Relaxed structures from a DFT study of these cases:
- a single Ir adatom on bare TiC(100)
- a 2-atom Ir cluster on bare TiC(100)
- a 3-atom Ir cluster on bare TiC(100)
- a 4-atom Ir cluster on bare TiC(100)
- a 5-atom Ir cluster on bare TiC(100)
- a 6-atom Ir cluster on bare TiC(100)

They can include metastable forms and reference structures, such as a clean host or a free molecule. Learned potentials proposed many of the starting structures, and made any amorphous part.

A slab (C52Ir5Ti52, net moment 1.8 μB), relaxed in r2SCAN+rVV10 with the first 52 atoms held:
109
Lattice="11.0156 0 0 0 11.0156 0 0 0 25" pbc="T T F"
C 0 0 2
Ti 2.118 0.424 2
C 4.237 0.847 2
Ti 6.355 1.271 2
C 8.474 1.695 2
Ti 10.592 2.118 2
C 1.695 2.542 2
Ti 3.813 2.966 2
C 5.932 3.389 2
Ti 8.05 3.813 2
C 10.168 4.237 2
Ti 1.271 4.66 2
C 3.389 5.084 2
Ti 5.508 5.508 2
C 7.626 5.932 2
Ti 9.745 6.355 2
C 0.847 6.779 2
Ti 2.966 7.202 2
C 5.084 7.626 2
Ti 7.202 8.05 2
C 9.321 8.474 2
Ti 0.424 8.897 2
C 2.542 9.321 2
Ti 4.66 9.745 2
C 6.779 10.168 2
Ti 8.897 10.592 2
Ti 0 0 4.16
C 2.118 0.424 4.16
Ti 4.237 0.847 4.16
C 6.355 1.271 4.16
Ti 8.474 1.695 4.16
C 10.592 2.118 4.16
Ti 1.695 2.542 4.16
C 3.813 2.966 4.16
Ti 5.932 3.389 4.16
C 8.05 3.813 4.16
Ti 10.168 4.237 4.16
C 1.271 4.66 4.16
Ti 3.389 5.084 4.16
C 5.508 5.508 4.16
Ti 7.626 5.932 4.16
C 9.745 6.355 4.16
Ti 0.847 6.779 4.16
C 2.966 7.202 4.16
Ti 5.084 7.626 4.16
C 7.202 8.05 4.16
Ti 9.321 8.474 4.16
C 0.424 8.897 4.16
Ti 2.542 9.321 4.16
C 4.66 9.745 4.16
Ti 6.779 10.168 4.16
C 8.897 10.592 4.16
Ti 7.202 8.055 6.185
C 0.002 0.004 6.336
Ti 2.124 0.427 6.293
C 4.234 0.845 6.337
Ti 6.348 1.286 6.288
C 8.479 1.686 6.348
Ti 10.594 2.115 6.299
C 1.694 2.54 6.319
Ti 3.81 2.967 6.292
C 5.923 3.383 6.339
Ti 8.057 3.791 6.317
C 10.178 4.233 6.338
Ti 1.264 4.655 6.288
C 3.384 5.077 6.327
Ti 5.502 5.514 6.309
C 7.623 5.939 6.264
Ti 9.748 6.366 6.309
C 0.849 6.777 6.323
Ti 2.949 7.2 6.272
C 5.089 7.631 6.312
C 9.315 8.476 6.315
Ti 0.442 8.909 6.276
C 2.546 9.325 6.331
Ti 4.668 9.738 6.317
C 6.782 10.158 6.334
Ti 8.894 10.582 6.319
Ti 7.646 5.827 8.296
Ti 0.048 0.027 8.421
Ti 4.206 0.876 8.418
Ti 8.497 1.689 8.435
Ti 1.697 2.535 8.397
Ti 5.876 3.359 8.443
Ti 10.232 4.216 8.442
Ti 3.336 5.052 8.403
Ti 0.89 6.772 8.399
Ti 4.898 7.568 8.402
Ti 9.517 8.494 8.407
Ti 2.515 9.332 8.414
Ti 6.743 10.323 8.425
C 2.112 0.431 8.508
C 6.341 1.293 8.515
C 10.609 2.122 8.526
C 3.802 2.957 8.509
C 8.06 3.781 8.483
C 1.274 4.651 8.502
C 2.924 7.188 8.482
C 0.471 8.909 8.487
C 5.463 5.518 8.561
C 9.774 6.38 8.566
C 4.654 9.755 8.643
C 8.905 10.604 8.639
Ir 6.256 6.314 10.289
Ir 8.732 6.809 10.298
Ir 5.666 8.936 10.294
Ir 8.277 9.469 10.294
Ir 7.958 4.298 10.358
C 7.219 7.987 11.122

A slab (C52Ir5Ti52), relaxed in RPBE with the first 52 atoms held:
109
Lattice="11.0156 0 0 0 11.0156 0 0 0 25" pbc="T T F"
C 0 0 2
Ti 2.118 0.424 2
C 4.237 0.847 2
Ti 6.355 1.271 2
C 8.474 1.695 2
Ti 10.592 2.118 2
C 1.695 2.542 2
Ti 3.813 2.966 2
C 5.932 3.389 2
Ti 8.05 3.813 2
C 10.168 4.237 2
Ti 1.271 4.66 2
C 3.389 5.084 2
Ti 5.508 5.508 2
C 7.626 5.932 2
Ti 9.745 6.355 2
C 0.847 6.779 2
Ti 2.966 7.202 2
C 5.084 7.626 2
Ti 7.202 8.05 2
C 9.321 8.474 2
Ti 0.424 8.897 2
C 2.542 9.321 2
Ti 4.66 9.745 2
C 6.779 10.168 2
Ti 8.897 10.592 2
Ti 0 0 4.16
C 2.118 0.424 4.16
Ti 4.237 0.847 4.16
C 6.355 1.271 4.16
Ti 8.474 1.695 4.16
C 10.592 2.118 4.16
Ti 1.695 2.542 4.16
C 3.813 2.966 4.16
Ti 5.932 3.389 4.16
C 8.05 3.813 4.16
Ti 10.168 4.237 4.16
C 1.271 4.66 4.16
Ti 3.389 5.084 4.16
C 5.508 5.508 4.16
Ti 7.626 5.932 4.16
C 9.745 6.355 4.16
Ti 0.847 6.779 4.16
C 2.966 7.202 4.16
Ti 5.084 7.626 4.16
C 7.202 8.05 4.16
Ti 9.321 8.474 4.16
C 0.424 8.897 4.16
Ti 2.542 9.321 4.16
C 4.66 9.745 4.16
Ti 6.779 10.168 4.16
C 8.897 10.592 4.16
Ti 2.114 0.424 6.311
Ti 10.597 2.12 6.315
C 1.693 2.544 6.334
Ti 3.807 2.971 6.308
Ti 8.046 3.811 6.346
Ti 1.273 4.662 6.301
C 3.381 5.081 6.333
Ti 5.505 5.502 6.316
Ti 9.747 6.349 6.316
C 0.853 6.776 6.332
Ti 2.957 7.201 6.305
Ti 7.203 8.044 6.339
Ti 0.432 8.896 6.309
Ti 4.647 9.744 6.34
C 6.778 10.164 6.325
Ti 8.915 10.591 6.34
C 0.006 0.002 6.351
C 4.224 0.853 6.356
Ti 6.356 1.287 6.357
C 8.481 1.707 6.356
C 5.929 3.394 6.351
C 10.169 4.24 6.353
C 7.627 5.928 6.374
C 5.075 7.621 6.354
C 9.335 8.467 6.352
C 2.539 9.32 6.354
Ti 1.684 2.558 8.432
Ti 3.357 5.083 8.433
Ti 0.864 6.764 8.432
Ti 5.012 7.546 8.444
Ti 6.78 10.164 8.415
Ti 0.053 0.012 8.47
Ti 4.149 0.904 8.456
C 6.314 1.256 8.535
Ti 8.559 1.734 8.487
Ti 5.846 3.439 8.502
Ti 10.232 4.257 8.451
C 5.457 5.51 8.549
Ti 7.629 5.933 8.487
Ti 9.421 8.413 8.451
Ti 2.5 9.307 8.47
C 8.954 10.6 8.545
C 2.103 0.438 8.573
C 10.623 2.131 8.556
C 3.782 2.975 8.561
C 8.093 3.868 8.642
C 1.27 4.664 8.56
C 9.78 6.359 8.569
C 2.955 7.187 8.571
C 7.205 8.005 8.564
C 0.45 8.877 8.569
C 4.622 9.733 8.61
Ir 7.561 3.284 10.43
Ir 7.146 8.482 10.438
Ir 6.565 0.997 10.484
Ir 5.09 9.938 10.494
Ir 8.571 10.515 10.453

A slab (C52Ir5Ti52), relaxed in PBEsol with the first 52 atoms held:
109
Lattice="11.0156 0 0 0 11.0156 0 0 0 25" pbc="T T F"
C 0 0 2
Ti 2.118 0.424 2
C 4.237 0.847 2
Ti 6.355 1.271 2
C 8.474 1.695 2
Ti 10.592 2.118 2
C 1.695 2.542 2
Ti 3.813 2.966 2
C 5.932 3.389 2
Ti 8.05 3.813 2
C 10.168 4.237 2
Ti 1.271 4.66 2
C 3.389 5.084 2
Ti 5.508 5.508 2
C 7.626 5.932 2
Ti 9.745 6.355 2
C 0.847 6.779 2
Ti 2.966 7.202 2
C 5.084 7.626 2
Ti 7.202 8.05 2
C 9.321 8.474 2
Ti 0.424 8.897 2
C 2.542 9.321 2
Ti 4.66 9.745 2
C 6.779 10.168 2
Ti 8.897 10.592 2
Ti 0 0 4.16
C 2.118 0.424 4.16
Ti 4.237 0.847 4.16
C 6.355 1.271 4.16
Ti 8.474 1.695 4.16
C 10.592 2.118 4.16
Ti 1.695 2.542 4.16
C 3.813 2.966 4.16
Ti 5.932 3.389 4.16
C 8.05 3.813 4.16
Ti 10.168 4.237 4.16
C 1.271 4.66 4.16
Ti 3.389 5.084 4.16
C 5.508 5.508 4.16
Ti 7.626 5.932 4.16
C 9.745 6.355 4.16
Ti 0.847 6.779 4.16
C 2.966 7.202 4.16
Ti 5.084 7.626 4.16
C 7.202 8.05 4.16
Ti 9.321 8.474 4.16
C 0.424 8.897 4.16
Ti 2.542 9.321 4.16
C 4.66 9.745 4.16
Ti 6.779 10.168 4.16
C 8.897 10.592 4.16
C 0.007 0.002 6.299
Ti 2.113 0.424 6.266
C 4.221 0.854 6.301
Ti 6.354 1.29 6.303
C 8.483 1.708 6.298
Ti 10.599 2.121 6.267
C 1.692 2.545 6.284
Ti 3.804 2.972 6.261
C 5.927 3.396 6.295
Ti 8.049 3.812 6.298
C 10.171 4.241 6.3
Ti 1.273 4.663 6.258
C 3.381 5.081 6.283
Ti 5.504 5.503 6.269
C 7.627 5.928 6.321
Ti 9.748 6.349 6.27
C 0.853 6.776 6.282
Ti 2.956 7.2 6.261
C 5.074 7.619 6.301
Ti 7.204 8.041 6.288
C 9.337 8.465 6.299
Ti 0.432 8.896 6.264
C 2.538 9.32 6.303
Ti 4.643 9.743 6.292
C 6.778 10.164 6.261
Ti 8.919 10.59 6.287
Ti 1.683 2.558 8.342
Ti 3.357 5.084 8.343
Ti 0.863 6.765 8.342
Ti 6.781 10.165 8.303
Ti 0.052 0.011 8.377
Ti 4.149 0.904 8.363
C 6.309 1.255 8.417
Ti 8.563 1.732 8.383
Ti 5.841 3.439 8.399
Ti 10.232 4.257 8.36
C 5.455 5.509 8.449
Ti 7.628 5.932 8.395
Ti 5.013 7.547 8.355
C 7.205 8.002 8.448
Ti 9.42 8.412 8.361
Ti 2.501 9.308 8.378
C 8.959 10.601 8.426
C 2.102 0.438 8.466
C 10.624 2.131 8.452
C 3.779 2.974 8.455
C 8.097 3.872 8.519
C 1.269 4.664 8.454
C 9.781 6.36 8.465
C 2.956 7.186 8.465
C 0.451 8.877 8.463
C 4.62 9.733 8.484
Ir 6.572 0.978 10.331
Ir 7.546 3.244 10.259
Ir 7.137 8.515 10.286
Ir 5.111 9.948 10.334
Ir 8.541 10.519 10.298

A slab (C52Ir5Ti52, net moment 1.1 μB), relaxed in RPBE with the first 52 atoms held:
109
Lattice="11.0156 0 0 0 11.0156 0 0 0 25" pbc="T T F"
C 0 0 2
Ti 2.118 0.424 2
C 4.237 0.847 2
Ti 6.355 1.271 2
C 8.474 1.695 2
Ti 10.592 2.118 2
C 1.695 2.542 2
Ti 3.813 2.966 2
C 5.932 3.389 2
Ti 8.05 3.813 2
C 10.168 4.237 2
Ti 1.271 4.66 2
C 3.389 5.084 2
Ti 5.508 5.508 2
C 7.626 5.932 2
Ti 9.745 6.355 2
C 0.847 6.779 2
Ti 2.966 7.202 2
C 5.084 7.626 2
Ti 7.202 8.05 2
C 9.321 8.474 2
Ti 0.424 8.897 2
C 2.542 9.321 2
Ti 4.66 9.745 2
C 6.779 10.168 2
Ti 8.897 10.592 2
Ti 0 0 4.16
C 2.118 0.424 4.16
Ti 4.237 0.847 4.16
C 6.355 1.271 4.16
Ti 8.474 1.695 4.16
C 10.592 2.118 4.16
Ti 1.695 2.542 4.16
C 3.813 2.966 4.16
Ti 5.932 3.389 4.16
C 8.05 3.813 4.16
Ti 10.168 4.237 4.16
C 1.271 4.66 4.16
Ti 3.389 5.084 4.16
C 5.508 5.508 4.16
Ti 7.626 5.932 4.16
C 9.745 6.355 4.16
Ti 0.847 6.779 4.16
C 2.966 7.202 4.16
Ti 5.084 7.626 4.16
C 7.202 8.05 4.16
Ti 9.321 8.474 4.16
C 0.424 8.897 4.16
Ti 2.542 9.321 4.16
C 4.66 9.745 4.16
Ti 6.779 10.168 4.16
C 8.897 10.592 4.16
C 4.237 0.847 6.325
Ti 10.586 2.119 6.323
C 1.678 2.551 6.348
C 5.94 3.406 6.348
Ti 8.048 3.816 6.318
C 10.165 4.239 6.339
Ti 1.268 4.658 6.319
Ti 5.508 5.513 6.323
C 7.628 5.935 6.339
Ti 9.745 6.355 6.309
C 0.846 6.775 6.339
Ti 2.965 7.197 6.323
Ti 7.206 8.052 6.318
C 9.325 8.472 6.339
Ti 0.425 8.894 6.318
C 2.533 9.304 6.348
C 6.796 10.159 6.348
Ti 8.902 10.592 6.323
Ti 2.104 0.422 6.353
Ti 6.37 1.273 6.353
C 8.48 1.697 6.358
Ti 3.812 2.98 6.353
C 3.387 5.091 6.358
C 5.086 7.619 6.358
Ti 4.662 9.73 6.353
C 11.009 11.013 6.358
Ti 4.237 0.847 8.406
Ti 10.152 4.257 8.442
Ti 7.646 5.948 8.442
Ti 0.827 6.763 8.442
Ti 9.337 8.454 8.442
C 2.078 0.412 8.496
C 6.396 1.282 8.498
Ti 8.508 1.711 8.49
Ti 1.619 2.59 8.487
C 3.801 3.006 8.497
Ti 5.98 3.465 8.487
Ti 3.373 5.119 8.49
Ti 5.101 7.591 8.49
Ti 2.493 9.245 8.487
C 4.671 9.704 8.497
Ti 6.854 10.119 8.487
Ti 10.981 10.999 8.49
C 10.572 2.138 8.572
C 8.059 3.843 8.565
C 1.242 4.67 8.566
C 5.528 5.529 8.572
C 9.745 6.355 8.561
C 2.946 7.182 8.572
C 7.233 8.041 8.565
C 0.415 8.868 8.565
C 8.918 10.572 8.573
Ir 2.4 0.484 10.409
Ir 6.075 1.22 10.411
Ir 3.876 2.687 10.411
Ir 4.612 10.029 10.41
Ir 4.235 0.847 12.172

A slab (C52Ir5Ti52, net moment 0.6 μB), relaxed in PBEsol with the first 52 atoms held:
109
Lattice="11.0156 0 0 0 11.0156 0 0 0 25" pbc="T T F"
C 0 0 2
Ti 2.118 0.424 2
C 4.237 0.847 2
Ti 6.355 1.271 2
C 8.474 1.695 2
Ti 10.592 2.118 2
C 1.695 2.542 2
Ti 3.813 2.966 2
C 5.932 3.389 2
Ti 8.05 3.813 2
C 10.168 4.237 2
Ti 1.271 4.66 2
C 3.389 5.084 2
Ti 5.508 5.508 2
C 7.626 5.932 2
Ti 9.745 6.355 2
C 0.847 6.779 2
Ti 2.966 7.202 2
C 5.084 7.626 2
Ti 7.202 8.05 2
C 9.321 8.474 2
Ti 0.424 8.897 2
C 2.542 9.321 2
Ti 4.66 9.745 2
C 6.779 10.168 2
Ti 8.897 10.592 2
Ti 0 0 4.16
C 2.118 0.424 4.16
Ti 4.237 0.847 4.16
C 6.355 1.271 4.16
Ti 8.474 1.695 4.16
C 10.592 2.118 4.16
Ti 1.695 2.542 4.16
C 3.813 2.966 4.16
Ti 5.932 3.389 4.16
C 8.05 3.813 4.16
Ti 10.168 4.237 4.16
C 1.271 4.66 4.16
Ti 3.389 5.084 4.16
C 5.508 5.508 4.16
Ti 7.626 5.932 4.16
C 9.745 6.355 4.16
Ti 0.847 6.779 4.16
C 2.966 7.202 4.16
Ti 5.084 7.626 4.16
C 7.202 8.05 4.16
Ti 9.321 8.474 4.16
C 0.424 8.897 4.16
Ti 2.542 9.321 4.16
C 4.66 9.745 4.16
Ti 6.779 10.168 4.16
C 8.897 10.592 4.16
Ti 2.101 0.422 6.294
C 4.237 0.847 6.263
Ti 6.373 1.273 6.295
C 8.481 1.697 6.306
Ti 10.586 2.119 6.276
C 1.676 2.552 6.295
Ti 3.811 2.983 6.295
C 5.942 3.408 6.295
Ti 8.048 3.817 6.272
C 10.164 4.239 6.288
Ti 1.267 4.659 6.272
C 3.387 5.092 6.306
Ti 5.508 5.514 6.276
C 7.628 5.936 6.288
Ti 9.745 6.355 6.264
C 0.846 6.775 6.288
Ti 2.965 7.196 6.276
C 5.086 7.618 6.306
Ti 7.206 8.052 6.272
C 9.325 8.472 6.288
Ti 0.425 8.893 6.272
C 2.532 9.302 6.295
Ti 4.663 9.727 6.294
C 6.798 10.158 6.295
Ti 8.903 10.591 6.276
C 11.008 11.013 6.306
Ti 4.237 0.847 8.299
Ti 10.152 4.256 8.35
Ti 7.645 5.948 8.349
Ti 0.829 6.763 8.35
Ti 9.337 8.455 8.35
C 2.076 0.411 8.385
C 6.398 1.283 8.386
Ti 8.506 1.71 8.396
Ti 1.62 2.589 8.391
C 3.8 3.009 8.385
Ti 5.979 3.464 8.391
Ti 3.374 5.117 8.396
Ti 5.1 7.594 8.396
Ti 2.495 9.247 8.391
C 4.671 9.702 8.385
Ti 6.853 10.121 8.391
Ti 10.983 11 8.396
C 10.572 2.138 8.466
C 8.059 3.843 8.459
C 1.242 4.669 8.459
C 5.528 5.528 8.466
C 9.745 6.355 8.454
C 2.947 7.183 8.466
C 7.232 8.041 8.459
C 0.416 8.868 8.459
C 8.917 10.572 8.466
Ir 2.423 0.49 10.261
Ir 6.056 1.212 10.264
Ir 3.886 2.667 10.263
Ir 4.608 10.049 10.262
Ir 4.237 0.847 11.982

A slab (C52Ir6Ti52), relaxed in r2SCAN+rVV10 with the first 52 atoms held:
110
Lattice="11.0156 0 0 0 11.0156 0 0 0 25" pbc="T T F"
C 0 0 2
Ti 2.118 0.424 2
C 4.237 0.847 2
Ti 6.355 1.271 2
C 8.474 1.695 2
Ti 10.592 2.118 2
C 1.695 2.542 2
Ti 3.813 2.966 2
C 5.932 3.389 2
Ti 8.05 3.813 2
C 10.168 4.237 2
Ti 1.271 4.66 2
C 3.389 5.084 2
Ti 5.508 5.508 2
C 7.626 5.932 2
Ti 9.745 6.355 2
C 0.847 6.779 2
Ti 2.966 7.202 2
C 5.084 7.626 2
Ti 7.202 8.05 2
C 9.321 8.474 2
Ti 0.424 8.897 2
C 2.542 9.321 2
Ti 4.66 9.745 2
C 6.779 10.168 2
Ti 8.897 10.592 2
Ti 0 0 4.16
C 2.118 0.424 4.16
Ti 4.237 0.847 4.16
C 6.355 1.271 4.16
Ti 8.474 1.695 4.16
C 10.592 2.118 4.16
Ti 1.695 2.542 4.16
C 3.813 2.966 4.16
Ti 5.932 3.389 4.16
C 8.05 3.813 4.16
Ti 10.168 4.237 4.16
C 1.271 4.66 4.16
Ti 3.389 5.084 4.16
C 5.508 5.508 4.16
Ti 7.626 5.932 4.16
C 9.745 6.355 4.16
Ti 0.847 6.779 4.16
C 2.966 7.202 4.16
Ti 5.084 7.626 4.16
C 7.202 8.05 4.16
Ti 9.321 8.474 4.16
C 0.424 8.897 4.16
Ti 2.542 9.321 4.16
C 4.66 9.745 4.16
Ti 6.779 10.168 4.16
C 8.897 10.592 4.16
C 0.001 0.009 6.311
Ti 2.118 0.427 6.283
C 4.232 0.843 6.327
Ti 6.355 1.271 6.286
C 8.478 1.699 6.327
Ti 10.593 2.115 6.283
C 1.694 2.533 6.311
Ti 3.803 2.95 6.274
C 5.927 3.373 6.318
Ti 8.053 3.807 6.314
C 10.172 4.235 6.338
Ti 1.269 4.66 6.291
C 3.373 5.07 6.322
Ti 5.496 5.491 6.298
C 7.638 5.927 6.278
Ti 9.751 6.358 6.313
Ti 2.959 7.199 6.313
C 5.072 7.63 6.278
Ti 7.214 8.066 6.298
C 9.337 8.488 6.322
Ti 0.425 8.897 6.291
C 2.538 9.323 6.338
Ti 4.657 9.751 6.314
C 6.783 10.184 6.318
Ti 8.908 10.607 6.274
C 0.847 6.779 6.352
Ti 7.619 5.938 8.34
Ti 5.091 7.62 8.34
Ti 0.011 0.025 8.388
Ti 4.219 0.869 8.415
Ti 8.492 1.673 8.415
Ti 1.684 2.517 8.388
Ti 5.875 3.314 8.393
Ti 10.236 4.181 8.411
Ti 3.34 4.987 8.402
C 5.488 5.474 8.403
C 7.223 8.083 8.403
Ti 9.37 8.57 8.402
Ti 2.474 9.377 8.411
Ti 6.835 10.243 8.393
C 2.106 0.422 8.508
C 6.355 1.271 8.497
C 10.604 2.12 8.508
C 3.801 2.933 8.495
C 1.273 4.62 8.506
Ti 0.847 6.779 8.451
C 0.422 8.938 8.506
C 8.91 10.624 8.495
C 8.053 3.784 8.56
C 9.784 6.373 8.569
C 2.926 7.185 8.569
C 4.658 9.774 8.56
Ir 5.654 5.727 10.338
Ir 7.056 7.831 10.338
Ir 7.751 4.365 10.396
Ir 9.117 6.422 10.399
Ir 3.594 7.136 10.399
Ir 4.96 9.193 10.396

A slab (C52Ir6Ti52, net moment 1.4 μB), relaxed in r2SCAN+rVV10 with the first 52 atoms held:
110
Lattice="11.0156 0 0 0 11.0156 0 0 0 25" pbc="T T F"
C 0 0 2
Ti 2.118 0.424 2
C 4.237 0.847 2
Ti 6.355 1.271 2
C 8.474 1.695 2
Ti 10.592 2.118 2
C 1.695 2.542 2
Ti 3.813 2.966 2
C 5.932 3.389 2
Ti 8.05 3.813 2
C 10.168 4.237 2
Ti 1.271 4.66 2
C 3.389 5.084 2
Ti 5.508 5.508 2
C 7.626 5.932 2
Ti 9.745 6.355 2
C 0.847 6.779 2
Ti 2.966 7.202 2
C 5.084 7.626 2
Ti 7.202 8.05 2
C 9.321 8.474 2
Ti 0.424 8.897 2
C 2.542 9.321 2
Ti 4.66 9.745 2
C 6.779 10.168 2
Ti 8.897 10.592 2
Ti 0 0 4.16
C 2.118 0.424 4.16
Ti 4.237 0.847 4.16
C 6.355 1.271 4.16
Ti 8.474 1.695 4.16
C 10.592 2.118 4.16
Ti 1.695 2.542 4.16
C 3.813 2.966 4.16
Ti 5.932 3.389 4.16
C 8.05 3.813 4.16
Ti 10.168 4.237 4.16
C 1.271 4.66 4.16
Ti 3.389 5.084 4.16
C 5.508 5.508 4.16
Ti 7.626 5.932 4.16
C 9.745 6.355 4.16
Ti 0.847 6.779 4.16
C 2.966 7.202 4.16
Ti 5.084 7.626 4.16
C 7.202 8.05 4.16
Ti 9.321 8.474 4.16
C 0.424 8.897 4.16
Ti 2.542 9.321 4.16
C 4.66 9.745 4.16
Ti 6.779 10.168 4.16
C 8.897 10.592 4.16
Ti 2.111 0.416 6.284
C 4.227 0.836 6.323
Ti 6.355 1.264 6.309
C 8.486 1.692 6.327
Ti 10.597 2.116 6.283
C 1.687 2.534 6.326
Ti 3.798 2.954 6.307
C 5.934 3.387 6.285
Ti 8.064 3.819 6.31
C 10.168 4.237 6.325
Ti 1.27 4.658 6.293
C 3.375 5.082 6.327
Ti 5.503 5.523 6.33
C 7.642 5.949 6.322
Ti 9.746 6.36 6.281
C 0.842 6.782 6.324
Ti 2.964 7.202 6.317
C 5.085 7.634 6.323
Ti 7.208 8.059 6.281
C 9.326 8.483 6.309
Ti 0.424 8.897 6.284
C 2.538 9.315 6.325
Ti 4.66 9.738 6.293
C 6.783 10.168 6.326
Ti 8.902 10.589 6.281
C 0.003 11.013 6.311
Ti 5.939 3.407 8.344
Ti 4.169 0.762 8.406
Ti 8.558 1.647 8.394
Ti 1.642 2.506 8.422
Ti 10.213 4.253 8.41
Ti 3.3 5.064 8.436
C 5.578 5.524 8.438
Ti 7.691 6.029 8.406
Ti 0.792 6.791 8.402
Ti 5.145 7.684 8.435
Ti 9.343 8.5 8.386
Ti 2.516 9.339 8.41
Ti 6.805 10.141 8.415
Ti 0.005 10.996 8.388
C 2.106 0.392 8.495
C 6.374 1.24 8.486
C 10.604 2.104 8.505
C 3.765 2.934 8.48
C 8.095 3.828 8.518
C 1.233 4.649 8.477
C 9.76 6.388 8.494
C 2.914 7.234 8.506
C 7.233 8.086 8.493
C 0.415 8.906 8.498
C 4.667 9.748 8.499
C 8.921 10.598 8.504
Ir 6.246 1.668 10.339
Ir 3.457 6.856 10.306
Ir 4.221 3.055 10.363
Ir 7.574 3.816 10.367
Ir 5.515 5.239 10.386
Ir 3.384 4.888 11.721

A slab (C52Ir6Ti52, net moment 4 μB), relaxed in r2SCAN+rVV10 with the first 52 atoms held:
110
Lattice="11.0156 0 0 0 11.0156 0 0 0 25" pbc="T T F"
C 0 0 2
Ti 2.118 0.424 2
C 4.237 0.847 2
Ti 6.355 1.271 2
C 8.474 1.695 2
Ti 10.592 2.118 2
C 1.695 2.542 2
Ti 3.813 2.966 2
C 5.932 3.389 2
Ti 8.05 3.813 2
C 10.168 4.237 2
Ti 1.271 4.66 2
C 3.389 5.084 2
Ti 5.508 5.508 2
C 7.626 5.932 2
Ti 9.745 6.355 2
C 0.847 6.779 2
Ti 2.966 7.202 2
C 5.084 7.626 2
Ti 7.202 8.05 2
C 9.321 8.474 2
Ti 0.424 8.897 2
C 2.542 9.321 2
Ti 4.66 9.745 2
C 6.779 10.168 2
Ti 8.897 10.592 2
Ti 0 0 4.16
C 2.118 0.424 4.16
Ti 4.237 0.847 4.16
C 6.355 1.271 4.16
Ti 8.474 1.695 4.16
C 10.592 2.118 4.16
Ti 1.695 2.542 4.16
C 3.813 2.966 4.16
Ti 5.932 3.389 4.16
C 8.05 3.813 4.16
Ti 10.168 4.237 4.16
C 1.271 4.66 4.16
Ti 3.389 5.084 4.16
C 5.508 5.508 4.16
Ti 7.626 5.932 4.16
C 9.745 6.355 4.16
Ti 0.847 6.779 4.16
C 2.966 7.202 4.16
Ti 5.084 7.626 4.16
C 7.202 8.05 4.16
Ti 9.321 8.474 4.16
C 0.424 8.897 4.16
Ti 2.542 9.321 4.16
C 4.66 9.745 4.16
Ti 6.779 10.168 4.16
C 8.897 10.592 4.16
C 0.008 0.017 6.317
Ti 2.115 0.425 6.299
C 4.234 0.851 6.328
Ti 6.351 1.274 6.289
C 8.473 1.705 6.319
Ti 10.594 2.12 6.291
C 1.696 2.544 6.312
Ti 3.811 2.968 6.28
C 5.929 3.391 6.31
Ti 8.049 3.814 6.289
C 10.171 4.229 6.324
Ti 1.272 4.66 6.288
C 3.389 5.078 6.313
Ti 5.512 5.506 6.291
C 7.619 5.916 6.318
Ti 9.742 6.344 6.323
C 0.86 6.766 6.319
Ti 2.969 7.197 6.297
C 5.077 7.621 6.325
Ti 7.191 8.047 6.332
C 9.324 8.472 6.289
Ti 0.432 8.898 6.323
C 2.552 9.323 6.345
Ti 4.661 9.742 6.319
C 6.763 10.181 6.315
Ti 8.904 10.608 6.318
Ti 0.036 0.071 8.442
Ti 4.215 0.911 8.406
Ti 8.463 1.745 8.41
Ti 1.702 2.557 8.391
Ti 5.92 3.381 8.386
Ti 10.181 4.2 8.413
Ti 3.39 5.057 8.391
Ti 7.595 5.862 8.442
C 9.755 6.307 8.437
Ti 0.902 6.728 8.428
C 7.201 8.024 8.42
Ti 9.335 8.47 8.35
C 0.469 8.903 8.418
Ti 2.525 9.321 8.434
Ti 6.775 10.255 8.426
C 8.883 10.651 8.42
C 2.121 0.458 8.506
C 6.349 1.306 8.485
C 10.609 2.143 8.496
C 3.81 2.961 8.488
C 8.033 3.796 8.49
C 1.283 4.65 8.496
C 5.491 5.477 8.496
C 2.962 7.159 8.493
Ti 5.042 7.541 8.452
C 4.622 9.775 8.549
Ir 9.527 6.707 10.329
Ir 0.106 8.873 10.325
Ir 5.179 9.365 10.337
Ir 9.002 10.307 10.34
Ir 7.372 8.235 10.365
Ir 9.264 8.474 12.077
